Relaxed structures from a DFT study of Cl on C's site in C (Fd-3m)

They can include metastable forms, forms that only their symmetry keeps from distorting, and reference structures, such as a clean host or a free molecule. Many lattices were held, and may come from another functional. Learned potentials proposed many of the starting structures, and made any amorphous part.

A supercell with the defect (215 C and 1 Cl atoms, charge +2, net moment 1 μB), relaxed in HSE06:
216
Lattice="0 0 10.6793 0 -10.6793 0 10.6793 0 0" pbc="T T T"
C 0.427 -10.252 0.444
C 4.003 -10.241 0.444
C 7.573 -10.241 0.445
C 2.185 -8.494 0.427
C 5.814 -8.482 0.442
C 9.345 -8.457 0.445
C 0.437 -6.676 0.444
C 7.578 -6.673 0.447
C 2.197 -4.866 0.442
C 9.347 -4.891 0.446
C 5.835 -4.844 0.446
C 0.438 -3.106 0.445
C 4.007 -3.101 0.447
C 7.58 -3.099 0.448
C 2.222 -1.334 0.445
C 5.788 -1.332 0.446
C 9.344 -1.335 0.446
Cl 4.085 -6.595 0.524
C 3.114 -9.353 1.325
C 6.697 -9.363 1.345
C 10.232 -9.349 1.334
C 1.325 -7.566 1.325
C 8.462 -7.566 1.338
C 6.698 -5.781 1.338
C 10.232 -5.783 1.337
C 1.316 -3.983 1.345
C 4.898 -3.982 1.338
C 8.461 -3.999 1.337
C 3.113 -2.217 1.338
C 6.68 -2.218 1.337
C 10.232 -2.221 1.336
C 1.331 -0.448 1.334
C 4.897 -0.447 1.337
C 8.459 -0.447 1.336
C 5.037 -7.68 1.477
C 2.999 -5.643 1.477
C 2.223 -10.236 2.225
C 5.79 -10.243 2.231
C 9.346 -10.236 2.228
C 0.443 -8.457 2.225
C 7.579 -8.458 2.234
C 9.347 -6.673 2.228
C 0.436 -4.888 2.231
C 7.575 -4.888 2.232
C 2.221 -3.1 2.234
C 5.791 -3.105 2.232
C 9.346 -3.11 2.229
C 0.443 -1.333 2.228
C 4.006 -1.332 2.228
C 7.569 -1.333 2.229
C 4.002 -8.481 2.253
C 2.197 -6.677 2.253
C 5.835 -6.673 2.275
C 4.005 -4.844 2.275
C 4.905 -9.363 3.136
C 1.335 -9.345 3.113
C 8.462 -9.348 3.12
C 3.118 -7.562 3.129
C 6.708 -7.57 3.148
C 10.235 -7.565 3.116
C 1.316 -5.774 3.137
C 4.898 -5.782 3.137
C 8.461 -5.783 3.12
C 3.109 -3.971 3.148
C 6.679 -4.001 3.119
C 10.232 -3.999 3.12
C 1.331 -2.218 3.12
C 4.897 -2.218 3.12
C 8.456 -2.223 3.117
C 3.115 -0.445 3.116
C 6.68 -0.448 3.12
C 10.235 -0.445 3.116
C 0.444 -10.235 4.005
C 4.005 -10.241 4.013
C 7.568 -10.235 4.008
C 2.222 -8.457 4.008
C 5.793 -8.457 4.02
C 9.347 -8.455 4.008
C 0.438 -6.674 4.013
C 4.007 -6.672 4.018
C 7.58 -6.672 4.021
C 2.221 -4.886 4.02
C 5.791 -4.888 4.015
C 9.346 -4.891 4.009
C 0.444 -3.111 4.009
C 4.007 -3.099 4.021
C 7.568 -3.111 4.008
C 2.224 -1.332 4.008
C 5.788 -1.333 4.009
C 9.345 -1.333 4.007
C 3.115 -9.347 4.896
C 6.68 -9.348 4.902
C 10.234 -9.346 4.893
C 1.333 -7.565 4.896
C 4.898 -7.566 4.902
C 8.461 -7.565 4.901
C 3.113 -5.781 4.902
C 6.68 -5.783 4.901
C 10.232 -5.783 4.899
C 1.331 -4 4.902
C 4.897 -3.999 4.901
C 8.456 -4.002 4.897
C 3.115 -2.219 4.901
C 6.677 -2.223 4.897
C 10.234 -2.223 4.896
C 1.334 -0.445 4.893
C 4.897 -0.447 4.899
C 8.456 -0.445 4.896
C 2.222 -10.238 5.781
C 5.787 -10.236 5.787
C 9.344 -10.235 5.785
C 0.441 -8.457 5.781
C 4.005 -8.456 5.785
C 7.567 -8.455 5.788
C 2.222 -6.674 5.785
C 5.788 -6.673 5.788
C 9.344 -6.674 5.784
C 0.443 -4.892 5.787
C 4.006 -4.891 5.788
C 7.568 -4.891 5.787
C 2.224 -3.112 5.788
C 5.788 -3.11 5.787
C 9.345 -3.113 5.786
C 0.444 -1.335 5.785
C 4.005 -1.335 5.785
C 7.566 -1.334 5.786
C 1.329 -9.35 6.665
C 4.894 -9.349 6.672
C 8.453 -9.346 6.674
C 3.111 -7.568 6.669
C 6.676 -7.565 6.675
C 10.226 -7.566 6.666
C 1.331 -5.786 6.672
C 4.897 -5.783 6.673
C 8.459 -5.783 6.672
C 3.115 -4.003 6.675
C 6.68 -4 6.672
C 10.235 -4.004 6.675
C 1.334 -2.226 6.675
C 4.897 -2.221 6.672
C 8.456 -2.223 6.674
C 3.114 -0.453 6.666
C 6.676 -0.445 6.675
C 10.233 -0.447 6.673
C 4.003 -10.252 7.547
C 2.215 -8.464 7.547
C 0.427 -6.676 7.547
C 0.441 -10.238 7.561
C 7.564 -10.235 7.564
C 5.785 -8.456 7.563
C 9.341 -8.457 7.561
C 4.003 -6.676 7.557
C 7.573 -6.674 7.558
C 2.223 -4.895 7.563
C 5.79 -4.889 7.556
C 9.346 -4.892 7.563
C 0.444 -3.115 7.564
C 4.004 -3.106 7.558
C 7.568 -3.111 7.564
C 2.222 -1.338 7.561
C 5.787 -1.333 7.563
C 9.344 -1.335 7.564
C 3.108 -9.381 8.418
C 10.225 -9.351 8.448
C 1.298 -7.572 8.418
C 4.885 -7.566 8.446
C 3.114 -5.795 8.445
C 6.697 -5.774 8.436
C 4.905 -3.983 8.436
C 1.329 -0.454 8.449
C 6.674 -9.345 8.454
C 8.456 -7.565 8.452
C 10.232 -5.786 8.45
C 1.335 -4.006 8.454
C 8.462 -4 8.451
C 3.115 -2.224 8.452
C 6.68 -2.218 8.451
C 10.234 -2.226 8.453
C 4.894 -0.448 8.45
C 8.453 -0.445 8.453
C 2.215 -10.252 9.335
C 5.784 -10.236 9.342
C 9.341 -10.238 9.342
C 0.427 -8.464 9.335
C 3.985 -8.493 9.306
C 7.568 -8.457 9.342
C 2.185 -6.693 9.305
C 5.814 -6.678 9.317
C 9.345 -6.675 9.342
C 0.443 -4.894 9.342
C 4.002 -4.867 9.318
C 7.579 -4.886 9.341
C 2.222 -3.111 9.342
C 5.793 -3.1 9.342
C 9.347 -3.112 9.344
C 0.441 -1.338 9.342
C 4.004 -1.334 9.342
C 7.567 -1.332 9.344
C 2.903 -7.776 10.023
C 5.037 -5.643 10.119
C 1.298 -9.381 10.227
C 4.885 -9.353 10.233
C 8.456 -9.347 10.234
C 6.69 -7.562 10.237
C 10.229 -7.568 10.231
C 1.326 -5.794 10.233
C 8.462 -5.781 10.233
C 3.118 -3.991 10.237
C 6.708 -3.971 10.229
C 10.235 -4.003 10.234
C 1.333 -2.223 10.234
C 4.898 -2.218 10.233
C 8.461 -2.219 10.234
C 3.111 -0.451 10.231
C 10.226 -0.454 10.233
C 6.676 -0.445 10.234
